Trigonal RuTi2O6 from first principles

RuTi2O6 was derived from TaTi2O6 (P-31m; itself a constructed crystal) by rearranging the Ti and Ta atoms into a pattern of space group P312, then replacing Ta by Ru.

Method
We optimised the atoms and lattice with plane-wave r2SCAN in VASP, keeping the symmetry. For comparison we relaxed it with PBEsol (VASP) and the machine-learned potential SevenNet-l3i5.

Computing times, on virtual CPUs of a shared Intel Xeon server
Method | k-points | One run
r2SCAN (VASP) | 8×8×7 | not given
r2SCAN (GPAW) | 8×8×7 | 4.6 min on 8 CPUs
PBEsol (VASP) | 8×8×7 | not given
HLE17 (VASP) | 8×8×7 | not given
TPSS (VASP) | 8×8×7 | not given
HSE06 (VASP) | 4×4×4 | not given
SevenNet-l3i5 | n/a | under 1 s on 1 CPU
PBEsol+DMFT (w2dynamics) | 10×10×10 | not given
One run is the wall time to compute the 9-atom cell from scratch, at fixed geometry with those k-points, plus any analysis of its bands, orbitals and charges, which differs between methods. DMFT's k-points and times are for primitive cells, which can have fewer atoms, and one run covers its bands and all the iterations of its loop.

r2SCAN tends to overstate a metal's moments. The density of states is a broadened average over interpolated bands, and can be 20% or more from the value at the Fermi level itself. Bulk RuTi2O6 was computed with parallel spins. At its relaxed geometry under PBEsol, one antiparallel start ends within 15 meV per magnetic atom, so the true order is left open.

Structure
data_RuTi2O6
_symmetry_space_group_name_H-M 'P312'
_symmetry_Int_Tables_number 149
_cell_length_a 4.928
_cell_length_b 4.928
_cell_length_c 4.422
_cell_angle_alpha 90
_cell_angle_beta 90
_cell_angle_gamma 120
loop_
_atom_site_label
_atom_site_fract_x
_atom_site_fract_y
_atom_site_fract_z
O1 0.0031 0.331 0.2447
Ti1 0.3333 0.6667 0
Ru1 0.6667 0.3333 0
Ti2 0 0 0.5

Properties
Property | r2SCAN | PBEsol | SevenNet-l3i5
Formation energy (eV/atom) | −2.548 | −2.372 | −2.240
Spin moment per atom (μB) | 0.22 | 0.21 | n/a
Volume per atom (Å³) | 10.33 | 10.20 | 10.52
Bulk modulus (GPa) | n/a | n/a | 213
Density of states at E_F (states/eV per atom) | 0.30 | 0.41 | n/a

It has no band gap in r2SCAN, and the states at the Fermi level are mainly Ru d. Dynamical mean-field theory (PBEsol+DMFT in w2dynamics; U = 4.8 eV and J = 0.62 eV on Ru d; a static U of 8 eV on O p) describes the paramagnet at 600 K. Such results depend on U and J, and some true Mott insulators stay metals. The paramagnet is a bad metal, in which d electrons of Ru scatter too strongly to form quasiparticles, so it has no mass enhancement. It has unscreened d moments of up to 1.6 μB.

Stability
At 0 K, SevenNet-l3i5 finds it unstable, with imaginary vibration at the zone centre (down to 25i cm⁻¹).